Relaxed structures: P42/nmc ZrO2(001) on Pca21 HfO2(100)

2 cells of ZrO2(001) on 1 of HfO2(100), with [1-10] along [010]; the film is strained by −0.9% and −1.4% in the plane and +0.7% along its normal. The learned potential PET-MAD placed the film on the substrate, for up to three pairs of terminations. DFT then relaxed up to 6 Å on each side of the interface, with the rest of the substrate held and the rest of the film rigid, and the same atoms of each slab alone.

The strained slab of P42/nmc ZrO2(001) alone (28 O and 14 Zr atoms), relaxed in r2SCAN+rVV10:
42
Lattice="5.0147 0 0 0 5.0371 0 0 0 32" pbc="T T F"
O 2.541 1.241 7.134
O 0.034 3.76 7.134
Zr 3.795 2.499 8.092
Zr 1.288 5.018 8.092
O 0.036 1.242 9.049
O 2.544 3.761 9.049
O 2.544 1.242 9.76
O 0.036 3.76 9.76
Zr 1.286 2.497 10.752
Zr 3.793 5.016 10.752
O 0.034 1.237 11.771
O 2.541 3.756 11.771
O 2.541 1.237 12.354
O 0.033 3.756 12.354
Zr 3.793 2.497 13.382
Zr 1.286 5.016 13.382
O 0.035 1.24 14.436
O 2.542 3.758 14.436
O 2.543 1.241 14.949
O 0.035 3.759 14.949
Zr 1.285 2.497 16.001
Zr 3.792 5.016 16.001
O 0.033 1.237 17.054
O 2.54 3.756 17.054
O 2.54 1.238 17.566
O 0.033 3.757 17.566
Zr 3.793 2.497 18.618
Zr 1.286 5.016 18.618
O 0.04 1.246 19.641
O 2.548 3.765 19.641
O 2.547 1.244 20.232
O 0.04 3.763 20.232
Zr 1.282 2.495 21.251
Zr 3.789 5.013 21.251
O 0.041 1.226 22.238
O 2.549 3.745 22.238
O 2.55 1.224 22.95
O 0.043 3.743 22.95
Zr 3.802 2.485 23.908
Zr 1.295 5.004 23.908
O 0.042 1.228 24.873
O 2.55 3.747 24.873
